Relaxed surfaces of HfNb3C4 (Pm-3m)

Miller indices refer to the conventional cell with roughly a = 4.5 Å. A slab's termination, or an adsorbate's site, needn't be the most stable one. Unless it was free, the lattice is the bulk crystal's, which may come from another functional.

A (100) slab (12 C, 3 Hf and 9 Nb atoms), relaxed in r2SCAN with the first 8 atoms held:
24
Lattice="4.5175 0 0 0 4.5175 0 0 0 26.2938" pbc="T T F"
Hf 0 0 12.018
C 2.259 0 12.018
C 0 2.259 12.018
Nb 2.259 2.259 12.018
C 0 0 14.276
Nb 2.259 0 14.276
Nb 0 2.259 14.276
C 2.259 2.259 14.276
Hf 0 0 7.538
C 2.259 0 7.49
C 0 2.259 7.49
Nb 2.259 2.259 7.676
C 0 0 9.731
Nb 2.259 0 9.793
Nb 0 2.259 9.793
C 2.259 2.259 9.754
Hf 0 0 16.494
Nb 2.259 2.259 16.51
C 2.259 0 16.563
C 0 2.259 16.563
Nb 2.259 0 18.646
Nb 0 2.259 18.646
C 0 0 18.809
C 2.259 2.259 18.82
